Relaxed crystal structures

Y5HfN6 (C2/m), relaxed in r2SCAN+rVV10:
{"group": "C2/m", "cell": {"a": 5.89, "b": 10.203, "c": 5.887, "beta": 109.49}, "sites": [["Y", "2a", 0, 0, 0], ["Y", "4g", 0, 0.3338, 0], ["Y", "4h", 0, 0.1666, 0.5], ["Hf", "2d", 0, 0.5, 0.5], ["N", "4i", 0.2631, 0, 0.7405], ["N", "8j", 0.2386, 0.3415, 0.7401]]}

HfMoN (P4/nmm), relaxed in r2SCAN+rVV10:
{"group": "P4/nmm", "origin": 2, "cell": {"a": 3.171, "c": 7.786}, "sites": [["Hf", "2c", 0.25, 0.25, 0.1584], ["Mo", "2c", 0.25, 0.25, 0.5855], ["N", "2c", 0.25, 0.25, 0.8702]]}

HfTiN2 (R-3m), relaxed in r2SCAN+rVV10:
{"group": "R-3m", "cell": {"a": 3.112, "c": 15.076}, "sites": [["Hf", "3a", 0, 0, 0], ["Ti", "3b", 0, 0, 0.5], ["N", "6c", 0, 0, 0.2472]]}

HfZr2N3 (P-3m1), relaxed in r2SCAN+rVV10:
{"group": "P-3m1", "cell": {"a": 3.221, "c": 7.904}, "sites": [["Hf", "1a", 0, 0, 0], ["Zr", "2d", "1/3", "2/3", 0.3344], ["N", "1b", 0, 0, 0.5], ["N", "2d", "1/3", "2/3", 0.8405]]}

Hf2Ti3N4 (P-3m1), relaxed in r2SCAN+rVV10:
{"group": "P-3m1", "cell": {"a": 3.089, "c": 12.402}, "sites": [["Hf", "2d", "1/3", "2/3", 0.2048], ["Ti", "1a", 0, 0, 0], ["Ti", "2d", "1/3", "2/3", 0.5945], ["N", "2c", 0, 0, 0.311], ["N", "2d", "1/3", "2/3", 0.9023]]}
